Relaxed surfaces of GeNb2Te4 (P-1)

Miller indices refer to the conventional cell with roughly a = 6.5 Å, b = 7.9 Å, c = 7.5 Å, alpha = 74.7°, beta = 82.4°, gamma = 90.0°. A slab's termination, or an adsorbate's site, needn't be the most stable one. Unless it was free, the lattice is the bulk crystal's, which may come from another functional.

A (001) slab (4 Ge, 8 Nb and 16 Te atoms), relaxed in r2SCAN+rVV10:
28
Lattice="6.4815 0 0 -0.0021 7.9481 0 0 0 25.7508" pbc="T T F"
Te 4.622 0.912 7.389
Te 1.381 3.062 7.386
Te 5.095 4.89 7.388
Te 1.852 7.036 7.389
Ge 6.477 0.002 9.277
Nb 2.55 1.27 9.28
Nb 5.792 2.706 9.28
Ge 3.238 3.975 9.27
Nb 0.683 5.245 9.281
Nb 3.923 6.68 9.283
Te 4.626 0.916 11.173
Te 1.392 3.067 11.167
Te 5.085 4.876 11.169
Te 1.842 7.043 11.172
Te 2.383 1.08 14.582
Te 6.076 2.889 14.584
Te 2.842 5.04 14.578
Te 5.624 6.862 14.579
Nb 0.303 0.712 16.47
Ge 4.23 1.982 16.48
Nb 1.676 3.251 16.471
Nb 4.917 4.687 16.471
Ge 0.99 5.955 16.474
Nb 3.543 7.225 16.467
Te 2.373 1.066 18.363
Te 6.086 2.894 18.365
Te 2.845 5.044 18.362
Te 5.614 6.869 18.361
